Relaxed structures from a DFT study of a Si dangling bond (backed by two N and one O) near the interface of Si2N2O on Si(001)

They can include metastable forms and reference structures, such as a clean host or a free molecule. Learned potentials proposed many of the starting structures, and made any amorphous part.

A reaction's end (H9N50O25Si161, charge +1), relaxed in r2SCAN:
245
Lattice="11.5491 0 0 0 11.5491 0 -0.0578 0.2343 28.0609" pbc="T T T"
O 7.346 7.482 0.105
N 11.329 0.227 0.182
N 3.504 3.314 0.366
Si 9.492 3.923 0.73
Si 6.535 11.487 0.689
Si 1.39 0.309 0.911
Si 5.103 3.698 0.929
Si 5.88 7.639 0.87
Si 1.353 7.744 0.911
Si 9.699 0.097 1.005
Si 10.469 7.804 0.996
Si 2.082 4.006 1.155
Si 1.897 9.785 2.042
Si 5.82 1.813 2.113
Si 9.614 5.874 2.09
Si 5.96 9.645 2.108
Si 5.575 5.713 2.186
Si 9.531 2.068 2.254
Si 9.754 9.669 2.261
Si 1.674 2.069 2.421
Si 1.916 5.967 2.373
Si 7.634 5.816 3.45
Si 3.896 9.752 3.383
Si 3.812 1.915 3.49
Si 7.629 1.992 3.596
Si 11.467 5.77 3.605
Si 7.784 9.616 3.577
Si 0.092 9.738 3.622
Si 11.361 2.038 3.749
Si 3.822 5.927 3.695
Si 3.828 0.042 4.887
Si 3.832 3.879 4.872
Si 7.668 3.939 4.9
Si 7.679 7.702 4.919
Si 11.531 7.759 4.924
Si 3.864 7.894 4.92
Si 7.699 11.581 4.913
Si 11.512 0.069 5.015
Si 11.474 3.943 5.054
Si 1.926 0.07 6.297
Si 5.757 0.059 6.256
Si 1.928 3.893 6.273
Si 5.741 3.936 6.252
Si 9.539 3.934 6.34
Si 9.601 7.745 6.301
Si 1.923 7.783 6.276
Si 5.766 7.8 6.304
Si 9.578 11.592 6.337
Si 5.76 2.007 7.609
Si 1.94 5.825 7.614
Si 5.734 5.84 7.64
Si 1.922 1.995 7.652
Si 9.579 1.993 7.667
Si 9.586 5.837 7.693
Si 1.899 9.697 7.657
Si 5.762 9.723 7.665
Si 9.575 9.673 7.686
Si 3.847 2.022 8.994
Si 7.656 2.004 9.014
Si 11.529 1.999 8.995
Si 0.011 5.799 8.982
Si 3.823 5.816 9.016
Si 7.649 5.832 9.029
Si -0.019 9.69 9.02
Si 3.83 9.714 9.021
Si 7.657 9.719 9.055
Si 0.006 7.721 10.32
Si 3.827 7.754 10.332
Si -0.017 0.093 10.361
Si 3.838 0.126 10.366
Si 7.66 0.117 10.407
Si -0.004 3.897 10.396
Si 3.819 3.903 10.417
Si 7.661 3.9 10.412
Si 7.644 7.763 10.358
Si 9.615 7.727 11.632
Si 9.615 0.105 11.724
Si 1.913 0.164 11.72
Si 5.721 7.724 11.709
Si 1.918 7.758 11.692
Si 5.729 0.127 11.772
Si 1.895 3.897 11.813
Si 5.735 3.88 11.792
Si 9.613 3.892 11.76
Si 9.627 9.654 12.942
Si 1.908 9.742 12.95
Si 5.698 9.676 12.986
Si 5.75 5.814 13.116
Si 1.924 5.871 13.112
Si 9.576 5.859 13.053
Si 9.659 1.981 13.173
Si 1.892 1.996 13.258
Si 5.723 2.009 13.255
Si 7.672 9.542 14.202
Si 3.774 9.698 14.336
Si 0.002 9.825 14.273
Si 11.493 5.989 14.383
Si 7.739 1.94 14.525
Si 3.852 5.801 14.507
Si 7.682 5.777 14.467
Si -0.031 2.04 14.685
Si 3.791 1.986 14.705
Si 7.666 11.369 15.588
Si 7.603 7.749 15.731
Si 3.78 7.804 15.718
Si -0.02 7.995 15.658
Si 0.003 4.188 15.843
Si 7.83 3.891 15.9
Si 3.799 11.443 15.907
Si 11.437 11.495 15.932
Si 3.811 4.003 16.081
Si 9.561 8.223 16.904
Si 5.852 10.689 16.883
Si 1.853 7.862 17.07
Si 5.654 8.176 17.057
Si 5.903 3.677 17.214
Si 1.821 11.104 17.244
Si 9.371 11.122 17.162
Si 9.746 4.418 17.323
Si 1.803 4.64 17.312
O 9.297 1.01 18.007
N 1.693 6.299 18.023
N 1.889 9.445 17.982
N 9.116 9.593 18.06
N 6.094 2.197 18.256
H 10.083 3.356 18.296
O 5.324 7.276 18.438
O 1.492 3.507 18.487
Si 9.775 6.585 18.458
N 1.928 0.654 18.605
N 6.315 4.697 18.621
Si 6.167 0.498 18.704
N 8.273 7.156 19.106
Si 1.728 2.206 19.404
Si 5.511 5.981 19.417
Si 8.848 1.465 19.481
Si 6.646 3.267 19.496
Si 8.312 8.852 19.477
N 11.038 7.068 19.639
N 4.868 11.214 19.59
Si 3.333 0.355 19.675
Si 1.125 6.55 19.669
Si 1.67 9.45 19.679
N 7.499 0.482 19.874
H 7.932 6.675 19.933
N 3.373 2.053 19.959
N 8.244 3.021 19.976
N 4.118 5.133 19.998
O 6.831 9.389 19.952
O 0.111 9.692 20.111
N 2.117 7.908 20.335
O 10.117 1.176 20.457
N 2.554 10.632 20.599
Si 4.127 3.411 20.657
Si 10.857 8.4 20.729
Si 5.516 10.014 20.738
O 5.717 3.111 20.841
N 1.346 5.308 20.777
O 6.272 6.478 20.831
N 0.804 2.487 20.931
N 9.242 8.802 20.948
Si 3.006 5.461 21.238
N 4.73 8.596 21.439
Si 7.476 0.346 21.586
Si 10.831 2.11 21.573
Si 8.406 3.276 21.689
O 10.021 3.512 21.818
Si 1.352 3.896 21.778
Si 3.085 8.102 21.793
N 3.067 3.868 21.879
N 5.998 11.156 21.987
H 7.664 4.446 22.131
Si 5.917 7.452 22.107
O -0.018 8.199 22.203
Si 2.528 10.725 22.254
N 8.7 10.986 22.339
H 0.264 11.182 22.334
N 8.021 1.778 22.499
N 3.056 6.57 22.514
Si 8.681 9.297 22.482
N 7.174 8.475 22.755
O 1.088 11.455 22.773
O 3.576 11.737 22.826
N 2.575 9.232 22.981
Si 5.139 0.345 23.243
N 10.761 1.381 23.181
Si 9.097 0.718 23.421
N 5.139 2.055 23.389
H 6.011 2.567 23.414
N 0.79 4.237 23.41
N 5.387 6.388 23.462
H 6.821 8.761 23.669
Si 11.086 8.064 23.759
Si 0.788 1.196 23.949
O 7.943 6.059 23.869
N 10.518 6.494 23.946
N 9.745 9.148 23.913
N 2.176 2.158 23.972
Si 3.784 5.988 23.99
Si 3.853 2.631 24.324
Si 11.295 5.08 24.382
N 3.481 4.338 24.465
Si 6.523 5.964 24.617
Si 2.173 9.343 24.648
Si 1.863 3.755 24.728
Si 9.198 5.935 24.836
H 1.728 10.691 24.846
N 5.436 11.365 24.824
N 0.866 8.199 24.855
N 8.516 11.574 24.917
N 9.864 4.344 25.011
H 5.315 10.406 25.119
O 6.542 4.463 25.225
Si 9.201 10.039 25.291
N 3.226 6.833 25.386
O 0.546 0.693 25.451
N 0.769 5.441 25.785
O 6.432 7.11 25.777
O 3.392 9.343 25.773
Si 1.531 6.954 25.859
N 4.115 2.065 25.971
Si 5.418 0.976 26.086
O 8.069 9.184 26.096
N 6.858 1.96 26.152
O 8.913 6.68 26.25
N 9.794 1.744 26.327
O 10.408 10.489 26.291
Si 8.251 0.989 26.39
N 1.623 3.187 26.363
Si 9.754 3.44 26.454
Si 10.964 0.475 26.571
Si 6.869 3.627 26.607
Si 7.694 7.702 26.613
Si 3.534 7.969 26.662
Si 2.942 2.402 27.17
Si 0.808 4.391 27.272
N 8.364 3.889 27.368
N 1.978 7.627 27.389
O 5.445 11.655 27.468
O 5.77 4.243 27.577
H 10.01 8.185 27.643
N 10.78 4.021 27.685
O 4.711 8.057 27.726
O 2.418 0.974 27.8
N 8.141 0.289 28.013

A reaction's end (H9N50O25Si161, charge +1), relaxed in r2SCAN:
245
Lattice="11.5491 0 0 0 11.5491 0 -0.0578 0.2343 28.0609" pbc="T T T"
O 7.347 7.478 0.103
N 11.32 0.237 0.171
N 3.498 3.334 0.362
Si 9.482 3.914 0.733
Si 6.534 11.489 0.675
Si 1.378 0.329 0.893
Si 5.101 3.696 0.933
Si 5.905 7.608 0.907
Si 9.693 0.099 0.989
Si 1.352 7.745 0.961
Si 10.469 7.797 1
Si 2.073 4.007 1.161
Si 1.9 9.805 2.043
Si 5.816 1.806 2.111
Si 9.62 5.863 2.095
Si 5.958 9.645 2.099
Si 5.594 5.691 2.216
Si 9.753 9.673 2.25
Si 9.521 2.06 2.256
Si 1.672 2.069 2.424
Si 1.923 5.957 2.394
Si 3.898 9.753 3.384
Si 3.811 1.913 3.492
Si 7.65 5.806 3.469
Si 7.623 1.986 3.599
Si 11.469 5.768 3.615
Si 7.784 9.612 3.571
Si 0.088 9.742 3.617
Si 11.355 2.037 3.747
Si 3.832 5.923 3.711
Si 3.83 0.041 4.89
Si 3.834 3.873 4.881
Si 7.674 3.928 4.911
Si 7.682 7.703 4.922
Si 11.533 7.763 4.924
Si 3.866 7.896 4.925
Si 7.698 11.576 4.913
Si 11.511 0.07 5.015
Si 11.475 3.938 5.06
Si 1.925 0.068 6.298
Si 5.758 0.056 6.26
Si 1.928 3.889 6.279
Si 5.744 3.933 6.259
Si 9.543 3.928 6.349
Si 9.604 7.747 6.304
Si 1.924 7.783 6.278
Si 5.769 7.801 6.308
Si 9.577 11.589 6.338
Si 5.763 2.004 7.614
Si 1.94 5.824 7.616
Si 5.736 5.839 7.643
Si 1.923 1.991 7.656
Si 9.582 1.987 7.673
Si 9.588 5.837 7.695
Si 1.9 9.697 7.66
Si 5.763 9.722 7.67
Si 9.577 9.673 7.69
Si -0.018 1.996 9
Si 3.849 2.019 8.997
Si 7.658 2.002 9.019
Si 0.012 5.798 8.985
Si 3.823 5.816 9.018
Si 7.651 5.832 9.032
Si -0.018 9.689 9.023
Si 3.83 9.713 9.024
Si 7.659 9.719 9.059
Si 0.007 7.72 10.324
Si 3.827 7.752 10.335
Si -0.015 0.09 10.366
Si 3.839 0.124 10.369
Si 7.662 0.116 10.412
Si -0.002 3.897 10.399
Si 3.82 3.902 10.418
Si 7.664 3.9 10.415
Si 7.646 7.763 10.363
Si 9.617 7.727 11.638
Si 9.617 0.104 11.727
Si 1.915 0.163 11.724
Si 5.722 7.724 11.711
Si 1.919 7.758 11.695
Si 5.729 0.126 11.775
Si 1.897 3.897 11.815
Si 5.737 3.88 11.792
Si 9.616 3.892 11.763
Si 9.629 9.655 12.948
Si 1.908 9.742 12.954
Si 5.696 9.675 12.989
Si 5.751 5.814 13.117
Si 1.925 5.871 13.114
Si 9.58 5.858 13.059
Si 9.661 1.979 13.175
Si 1.893 1.997 13.26
Si 5.725 2.01 13.254
Si 7.671 9.54 14.203
Si 3.773 9.702 14.341
Si 0.004 9.829 14.28
Si 11.498 5.99 14.389
Si 7.739 1.936 14.523
Si 3.854 5.803 14.507
Si 7.683 5.774 14.469
Si -0.03 2.041 14.687
Si 3.793 1.989 14.705
Si 7.665 11.366 15.59
Si 7.605 7.747 15.731
Si 3.782 7.806 15.718
Si -0.015 7.998 15.663
Si 0.002 4.186 15.847
Si 7.828 3.883 15.899
Si 3.802 11.45 15.909
Si 11.444 11.5 15.94
Si 3.811 4.005 16.081
Si 9.564 8.221 16.902
Si 5.851 10.693 16.889
Si 1.859 7.87 17.075
Si 5.656 8.178 17.056
Si 5.901 3.671 17.212
Si 9.373 11.122 17.159
Si 9.741 4.415 17.322
Si 1.802 4.633 17.318
Si 1.833 11.114 17.255
O 9.288 1.011 17.997
N 1.683 6.298 18.019
N 1.909 9.457 17.98
N 9.114 9.592 18.05
N 6.08 2.2 18.26
H 10.088 3.351 18.29
O 5.321 7.27 18.431
O 1.506 3.492 18.489
Si 9.763 6.581 18.457
N 1.926 0.639 18.633
N 6.329 4.696 18.609
Si 6.149 0.502 18.712
N 8.259 7.16 19.094
Si 1.734 2.197 19.422
Si 5.51 5.967 19.399
Si 8.851 1.465 19.477
Si 6.651 3.269 19.495
Si 8.312 8.856 19.467
N 11.014 7.053 19.648
N 4.85 11.208 19.598
Si 3.31 0.33 19.736
Si 1.099 6.551 19.656
Si 1.643 9.474 19.676
N 7.49 0.494 19.871
H 7.92 6.681 19.923
O 6.837 9.405 19.931
N 3.374 2.036 19.987
N 8.251 3.026 19.963
N 4.111 5.111 19.957
O 0.07 9.672 20.031
N 2.095 7.916 20.304
O 10.123 1.171 20.441
Si 4.129 3.398 20.662
Si 10.846 8.411 20.718
Si 5.527 10.027 20.728
N 2.511 10.617 20.659
O 5.723 3.125 20.843
N 1.331 5.3 20.755
O 6.264 6.448 20.826
N 0.819 2.479 20.949
N 9.23 8.796 20.944
Si 2.994 5.453 21.179
N 4.753 8.588 21.375
Si 7.485 0.358 21.584
Si 10.848 2.07 21.581
Si 8.438 3.279 21.675
Si 3.115 8.12 21.702
O 10.053 3.499 21.79
Si 1.342 3.903 21.782
N 3.065 3.888 21.877
N 6.014 11.155 21.983
H 7.706 4.457 22.119
Si 5.919 7.455 22.075
O -0.013 8.223 22.192
Si 2.426 10.742 22.34
N 8.7 10.993 22.333
N 3.071 6.582 22.43
N 8.036 1.788 22.49
Si 8.67 9.311 22.47
N 7.163 8.477 22.735
O 3.598 11.707 22.791
N 2.677 9.191 22.98
O 1.097 11.322 23.008
Si 5.134 0.345 23.221
N 10.765 1.409 23.199
Si 9.129 0.727 23.404
N 5.141 2.064 23.374
H 6.023 2.559 23.396
N 0.801 4.287 23.432
N 5.367 6.411 23.46
H 6.807 8.757 23.65
Si 11.064 8.11 23.737
Si 0.806 1.099 23.905
Si 3.754 5.984 23.897
O 7.926 6.078 23.863
N 10.52 6.524 23.947
N 9.703 9.144 23.915
N 2.188 2.158 23.96
Si 3.861 2.639 24.309
Si 11.292 5.111 24.408
N 3.469 4.383 24.489
Si 6.507 5.985 24.614
Si 2.473 8.785 24.575
Si 1.863 3.705 24.686
Si 9.189 5.961 24.821
N 5.437 11.392 24.815
N 0.833 8.258 24.86
N 8.508 11.589 24.904
N 9.855 4.371 25.014
H 1.533 10.477 24.962
H 5.422 10.427 25.108
O 6.526 4.489 25.232
N 3.082 7.082 25.175
Si 9.186 10.058 25.283
H 2.198 10.66 25.255
O 0.566 0.733 25.47
O 6.41 7.141 25.768
O 3.478 9.355 25.81
N 0.669 5.519 25.875
Si 1.383 7.013 25.92
N 4.116 2.092 25.966
Si 5.417 0.998 26.077
O 8.057 9.211 26.111
N 6.854 1.981 26.153
O 8.895 6.703 26.236
N 9.783 1.759 26.32
N 1.622 3.245 26.345
O 10.406 10.508 26.272
Si 8.246 1.001 26.372
Si 9.743 3.453 26.449
Si 10.963 0.498 26.552
Si 6.861 3.646 26.609
Si 7.681 7.723 26.606
Si 3.529 7.989 26.724
Si 2.934 2.436 27.155
Si 0.785 4.407 27.286
N 8.357 3.908 27.368
N 1.986 7.619 27.41
O 5.438 11.668 27.456
O 5.764 4.26 27.584
H 10.044 8.164 27.635
N 10.77 3.995 27.699
O 2.4 1.008 27.78
O 4.702 7.944 27.769
N 8.134 0.296 28

A reaction's end (H9N50O25Si161, charge +1), relaxed in r2SCAN:
245
Lattice="11.5491 0 0 0 11.5491 0 -0.0578 0.2343 28.0609" pbc="T T T"
O 7.347 7.479 0.111
N 11.322 0.22 0.174
N 3.498 3.299 0.342
Si 9.496 3.907 0.733
Si 6.535 11.479 0.717
Si 1.378 0.309 0.909
Si 5.091 3.686 0.92
Si 5.877 7.635 0.868
Si 1.366 7.761 0.907
Si 9.704 0.089 1.009
Si 10.477 7.804 0.988
Si 2.08 4.004 1.142
Si 5.813 1.81 2.119
Si 9.619 5.87 2.08
Si 5.956 9.633 2.119
Si 1.895 9.792 2.052
Si 5.571 5.705 2.178
Si 9.528 2.059 2.26
Si 9.756 9.662 2.262
Si 1.671 2.072 2.416
Si 1.922 5.969 2.359
Si 7.636 5.812 3.441
Si 3.892 9.752 3.392
Si 3.804 1.913 3.494
Si 7.626 1.987 3.6
Si 11.473 5.77 3.596
Si 7.786 9.612 3.581
Si 0.09 9.739 3.627
Si 3.821 5.924 3.692
Si 11.362 2.038 3.75
Si 3.826 0.042 4.894
Si 3.831 3.879 4.873
Si 7.667 3.939 4.898
Si 7.678 7.695 4.917
Si 11.533 7.756 4.922
Si 3.864 7.889 4.921
Si 7.697 11.578 4.917
Si 11.511 0.07 5.018
Si 11.475 3.946 5.051
Si 1.924 0.069 6.302
Si 5.756 0.058 6.262
Si 1.926 3.893 6.274
Si 5.741 3.935 6.253
Si 9.539 3.935 6.338
Si 9.602 7.742 6.3
Si 1.922 7.78 6.277
Si 5.766 7.797 6.305
Si 9.577 11.592 6.34
Si 5.76 2.008 7.613
Si 1.939 5.824 7.617
Si 5.734 5.838 7.642
Si 1.92 1.996 7.655
Si 9.579 1.994 7.668
Si 9.585 5.836 7.694
Si 1.898 9.695 7.659
Si 5.761 9.72 7.668
Si 9.574 9.671 7.686
Si 3.846 2.022 8.996
Si 7.656 2.006 9.017
Si 11.527 2 8.998
Si 0.01 5.798 8.985
Si 3.822 5.815 9.018
Si 7.648 5.831 9.032
Si 3.828 9.712 9.024
Si 11.528 9.688 9.022
Si 7.657 9.718 9.057
Si 0.004 7.72 10.323
Si 3.825 7.752 10.336
Si -0.019 0.092 10.363
Si 3.836 0.125 10.368
Si 7.66 0.117 10.409
Si -0.006 3.897 10.4
Si 3.817 3.903 10.42
Si 7.662 3.901 10.417
Si 7.643 7.762 10.362
Si 9.614 7.726 11.638
Si 9.614 0.105 11.728
Si 1.911 0.164 11.722
Si 5.72 7.724 11.712
Si 1.916 7.757 11.696
Si 5.727 0.127 11.774
Si 1.893 3.898 11.817
Si 5.734 3.881 11.794
Si 9.613 3.893 11.766
Si 9.626 9.654 12.946
Si 1.905 9.742 12.952
Si 5.695 9.677 12.988
Si 5.748 5.814 13.119
Si 1.92 5.871 13.117
Si 9.578 5.859 13.062
Si 9.658 1.981 13.179
Si 1.888 1.997 13.262
Si 5.721 2.011 13.256
Si 7.669 9.542 14.203
Si 3.77 9.7 14.338
Si 0.001 9.824 14.279
Si 11.495 5.992 14.396
Si 7.736 1.942 14.527
Si 3.85 5.802 14.51
Si 7.679 5.775 14.471
Si 3.788 1.988 14.706
Si 11.517 2.041 14.693
Si 7.664 11.37 15.589
Si 7.6 7.749 15.731
Si 3.775 7.805 15.718
Si -0.018 8 15.672
Si 7.825 3.889 15.906
Si 0.001 4.188 15.855
Si 3.795 11.447 15.908
Si 11.44 11.493 15.939
Si 3.804 4.004 16.085
Si 9.556 8.224 16.906
Si 5.848 10.69 16.88
Si 1.858 7.87 17.086
Si 5.65 8.177 17.054
Si 5.895 3.675 17.216
Si 9.37 11.124 17.162
Si 9.739 4.421 17.33
Si 1.799 4.641 17.33
Si 1.826 11.105 17.256
O 9.297 1.015 18.002
N 1.69 6.304 18.033
N 1.916 9.452 17.994
N 9.101 9.596 18.054
N 6.08 2.197 18.262
H 10.079 3.359 18.302
O 5.314 7.277 18.434
O 1.497 3.504 18.503
Si 9.766 6.589 18.465
N 1.925 0.653 18.616
N 6.302 4.697 18.622
Si 6.158 0.497 18.701
N 8.26 7.161 19.106
Si 1.717 2.201 19.426
Si 5.494 5.981 19.413
Si 8.85 1.466 19.478
Si 6.635 3.269 19.501
Si 8.303 8.858 19.474
N 11.023 7.068 19.642
N 4.86 11.213 19.591
Si 3.319 0.348 19.698
Si 1.111 6.561 19.677
Si 1.675 9.466 19.696
N 7.498 0.478 19.863
H 7.915 6.682 19.933
N 3.365 2.046 19.982
N 8.233 3.019 19.972
N 4.098 5.136 19.99
O 6.819 9.383 19.963
O 0.104 9.682 20.061
N 2.111 7.913 20.341
O 10.103 1.165 20.464
N 2.557 10.642 20.638
Si 4.11 3.421 20.651
Si 10.853 8.42 20.72
Si 5.491 10.003 20.726
O 5.702 3.122 20.846
N 1.331 5.316 20.782
O 6.25 6.474 20.829
N 0.793 2.486 20.946
N 9.238 8.825 20.936
Si 2.99 5.471 21.237
N 4.719 8.598 21.447
Si 7.488 0.348 21.57
Si 10.831 2.068 21.6
Si 8.418 3.275 21.682
O 10.028 3.494 21.804
Si 1.332 3.904 21.782
Si 3.065 8.12 21.806
N 3.053 3.877 21.878
N 6.002 11.157 21.972
H 7.675 4.446 22.128
Si 5.902 7.45 22.105
O -0.037 8.188 22.193
Si 2.394 10.763 22.305
N 8.672 10.982 22.358
N 8.004 1.778 22.494
N 3.053 6.575 22.517
Si 8.678 9.294 22.475
N 7.18 8.447 22.758
O 1.053 11.446 22.83
N 2.535 9.23 22.981
O 3.576 11.63 22.962
Si 5.117 0.363 23.155
N 10.718 1.419 23.232
H 5.986 2.58 23.308
Si 9.101 0.726 23.416
N 5.135 2.04 23.376
N 0.792 4.268 23.426
N 5.378 6.382 23.467
Si 11.084 8.07 23.749
H 6.937 8.56 23.741
Si 0.784 1.092 23.896
O 7.938 6.056 23.876
N 9.72 9.131 23.916
N 2.161 2.145 23.955
Si 3.77 5.977 23.989
N 10.514 6.499 23.95
Si 3.821 2.612 24.28
Si 11.302 5.099 24.413
N 3.48 4.317 24.462
Si 6.516 5.952 24.614
Si 2.162 9.339 24.636
Si 1.857 3.705 24.691
Si 9.198 5.937 24.837
H 6.495 10.979 24.829
N 5.51 11.296 24.837
N 0.856 8.2 24.861
H 1.729 10.67 24.94
N 8.438 11.552 24.921
N 9.865 4.349 25.02
H 4.911 10.504 25.126
O 6.542 4.447 25.217
Si 9.187 10.026 25.284
N 3.211 6.809 25.397
O 0.563 0.704 25.458
O 3.468 9.326 25.703
O 6.425 7.091 25.784
N 4.075 2.003 25.936
N 0.705 5.496 25.851
Si 1.516 6.972 25.877
N 6.859 1.955 26.149
O 8.039 9.181 26.089
Si 5.419 1.032 26.15
N 9.786 1.73 26.309
N 1.609 3.206 26.344
O 8.91 6.681 26.254
O 10.385 10.504 26.273
Si 8.258 0.979 26.41
Si 9.757 3.43 26.448
Si 10.977 0.477 26.555
Si 6.877 3.636 26.603
Si 7.687 7.691 26.618
Si 3.554 7.969 26.639
Si 2.908 2.397 27.151
Si 0.794 4.402 27.267
N 8.365 3.874 27.369
N 1.996 7.686 27.381
O 5.448 11.647 27.471
O 5.76 4.221 27.566
H 10.012 8.198 27.639
N 10.78 3.979 27.695
O 4.725 8.069 27.711
O 2.4 0.971 27.789
N 8.132 0.288 28.027

A reaction's end (H9N50O25Si161, charge +1), relaxed in r2SCAN:
245
Lattice="11.5491 0 0 0 11.5491 0 -0.0578 0.2343 28.0609" pbc="T T T"
O 7.344 7.476 0.104
N 11.316 0.235 0.172
N 3.495 3.331 0.362
Si 9.478 3.912 0.734
Si 6.531 11.487 0.675
Si 1.374 0.327 0.894
Si 5.097 3.694 0.934
Si 5.902 7.607 0.909
Si 9.689 0.098 0.99
Si 1.349 7.743 0.962
Si 10.465 7.795 1.001
Si 2.07 4.005 1.161
Si 1.897 9.803 2.044
Si 5.813 1.805 2.111
Si 9.617 5.861 2.096
Si 5.954 9.643 2.1
Si 5.591 5.689 2.216
Si 9.517 2.059 2.256
Si 9.749 9.671 2.251
Si 1.668 2.067 2.425
Si 1.92 5.955 2.394
Si 3.895 9.751 3.385
Si 3.807 1.911 3.492
Si 7.646 5.804 3.47
Si 7.62 1.985 3.6
Si 11.465 5.766 3.616
Si 7.78 9.611 3.572
Si 0.085 9.741 3.619
Si 11.352 2.035 3.748
Si 3.828 5.922 3.711
Si 3.831 3.871 4.881
Si 7.671 3.927 4.912
Si 7.678 7.701 4.922
Si 11.529 7.762 4.925
Si 3.863 7.894 4.926
Si 3.826 11.588 4.891
Si 7.694 11.574 4.914
Si 11.507 0.068 5.016
Si 11.472 3.936 5.061
Si 1.922 0.066 6.299
Si 5.755 0.054 6.261
Si 1.925 3.888 6.279
Si 5.741 3.931 6.26
Si 9.539 3.927 6.35
Si 9.6 7.746 6.305
Si 1.92 7.782 6.279
Si 5.766 7.799 6.309
Si 9.574 11.588 6.339
Si 5.759 2.003 7.615
Si 1.937 5.822 7.616
Si 5.732 5.838 7.644
Si 1.92 1.99 7.657
Si 9.579 1.986 7.673
Si 9.584 5.836 7.696
Si 1.896 9.695 7.661
Si 5.76 9.72 7.671
Si 9.574 9.671 7.691
Si 3.845 2.018 8.998
Si 7.655 2.001 9.019
Si 11.528 1.995 9.001
Si 0.009 5.797 8.986
Si 3.82 5.814 9.018
Si 7.647 5.831 9.033
Si 3.827 9.711 9.025
Si 11.528 9.687 9.024
Si 7.656 9.717 9.06
Si 0.004 7.719 10.325
Si 3.824 7.751 10.336
Si -0.018 0.089 10.367
Si 3.836 0.123 10.37
Si 7.658 0.114 10.412
Si -0.006 3.895 10.399
Si 3.817 3.901 10.419
Si 7.661 3.898 10.416
Si 7.643 7.761 10.364
Si 9.614 7.726 11.639
Si 9.614 0.102 11.728
Si 1.912 0.162 11.725
Si 5.718 7.723 11.712
Si 1.916 7.757 11.696
Si 5.726 0.124 11.776
Si 1.894 3.896 11.816
Si 5.734 3.879 11.793
Si 9.612 3.89 11.764
Si 9.626 9.653 12.949
Si 1.905 9.741 12.955
Si 5.693 9.674 12.99
Si 5.748 5.812 13.118
Si 1.922 5.869 13.115
Si 9.576 5.857 13.06
Si 9.657 1.978 13.176
Si 1.889 1.995 13.261
Si 5.721 2.008 13.255
Si 7.668 9.538 14.204
Si 3.77 9.7 14.342
Si 0.001 9.827 14.28
Si 11.495 5.988 14.39
Si 7.736 1.934 14.524
Si 3.85 5.801 14.508
Si 7.679 5.772 14.47
Si 3.79 1.987 14.706
Si 11.516 2.039 14.688
Si 7.662 11.365 15.591
Si 7.601 7.745 15.732
Si 3.779 7.804 15.719
Si -0.018 7.996 15.664
Si -0.001 4.184 15.848
Si 7.825 3.882 15.9
Si 3.799 11.448 15.911
Si 11.441 11.498 15.941
Si 3.807 4.004 16.082
Si 9.561 8.219 16.903
Si 5.847 10.691 16.89
Si 1.856 7.868 17.076
Si 5.652 8.176 17.057
Si 5.897 3.669 17.213
Si 9.37 11.12 17.16
Si 9.737 4.412 17.323
Si 1.798 4.631 17.319
Si 1.829 11.112 17.255
O 9.284 1.009 17.999
N 1.679 6.296 18.02
N 1.905 9.455 17.981
N 9.111 9.59 18.051
N 6.077 2.198 18.261
H 10.084 3.349 18.291
O 5.318 7.267 18.433
O 1.503 3.49 18.491
Si 9.759 6.579 18.458
N 1.923 0.637 18.634
N 6.325 4.694 18.61
Si 6.146 0.5 18.713
N 8.255 7.157 19.096
Si 1.73 2.195 19.423
Si 5.506 5.965 19.401
Si 8.847 1.463 19.478
Si 6.648 3.267 19.496
Si 8.309 8.854 19.468
N 11.01 7.051 19.649
N 4.847 11.206 19.598
Si 3.306 0.328 19.736
Si 1.096 6.548 19.657
Si 1.639 9.471 19.677
N 7.487 0.492 19.872
H 7.917 6.679 19.925
O 6.833 9.403 19.932
N 3.37 2.034 19.988
N 8.247 3.023 19.965
N 4.108 5.109 19.958
O 0.067 9.67 20.032
N 2.092 7.914 20.305
O 10.119 1.169 20.442
Si 4.126 3.396 20.663
Si 10.843 8.409 20.72
Si 5.524 10.025 20.729
N 2.508 10.615 20.659
O 5.72 3.123 20.844
N 1.328 5.298 20.757
O 6.261 6.446 20.827
N 9.226 8.794 20.945
N 0.815 2.477 20.95
Si 2.99 5.451 21.18
N 4.75 8.586 21.377
Si 7.481 0.356 21.585
Si 10.844 2.067 21.583
Si 8.434 3.277 21.677
Si 3.111 8.118 21.703
O 10.049 3.497 21.791
Si 1.338 3.901 21.783
N 3.062 3.886 21.878
N 6.011 11.152 21.984
H 7.702 4.455 22.121
Si 5.915 7.452 22.077
O -0.016 8.221 22.193
Si 2.423 10.74 22.34
N 8.697 10.991 22.334
N 3.067 6.58 22.432
N 8.032 1.786 22.491
Si 8.667 9.309 22.471
N 7.159 8.476 22.736
O 3.594 11.705 22.792
N 2.672 9.189 22.98
O 1.094 11.321 23.007
Si 5.131 0.343 23.222
N 10.761 1.407 23.2
Si 9.125 0.725 23.406
N 5.137 2.062 23.375
H 6.019 2.557 23.397
N 0.798 4.284 23.433
N 5.363 6.409 23.461
H 6.8 8.76 23.648
Si 11.061 8.107 23.738
Si 0.803 1.097 23.906
Si 3.75 5.982 23.899
O 7.922 6.077 23.864
N 10.516 6.522 23.948
N 9.7 9.142 23.916
N 2.184 2.156 23.961
Si 3.857 2.637 24.31
Si 11.289 5.109 24.408
N 3.465 4.381 24.49
Si 6.504 5.982 24.615
Si 2.469 8.785 24.576
Si 1.859 3.703 24.687
Si 9.185 5.958 24.822
N 5.433 11.39 24.816
N 0.83 8.256 24.862
N 8.504 11.586 24.905
N 9.852 4.369 25.015
H 1.532 10.475 24.959
H 5.421 10.425 25.109
O 6.523 4.486 25.232
N 3.078 7.08 25.176
H 2.198 10.657 25.249
Si 9.182 10.055 25.284
O 0.563 0.728 25.47
O 6.405 7.137 25.771
O 3.475 9.354 25.81
N 0.666 5.517 25.876
Si 1.38 7.011 25.921
N 4.112 2.09 25.966
Si 5.413 0.995 26.078
O 8.053 9.208 26.112
N 6.85 1.979 26.154
O 8.892 6.701 26.238
N 9.78 1.757 26.32
N 1.618 3.242 26.346
O 10.402 10.505 26.274
Si 8.243 0.999 26.373
Si 9.74 3.451 26.45
Si 10.96 0.495 26.553
Si 6.858 3.644 26.609
Si 7.677 7.721 26.607
Si 3.525 7.987 26.725
Si 2.931 2.434 27.155
Si 0.782 4.405 27.287
N 8.353 3.906 27.369
N 1.983 7.617 27.411
O 5.435 11.666 27.457
O 5.76 4.258 27.584
H 10.04 8.163 27.637
N 10.767 3.993 27.7
O 2.397 1.006 27.781
O 4.698 7.944 27.77
N 8.131 0.294 28.001
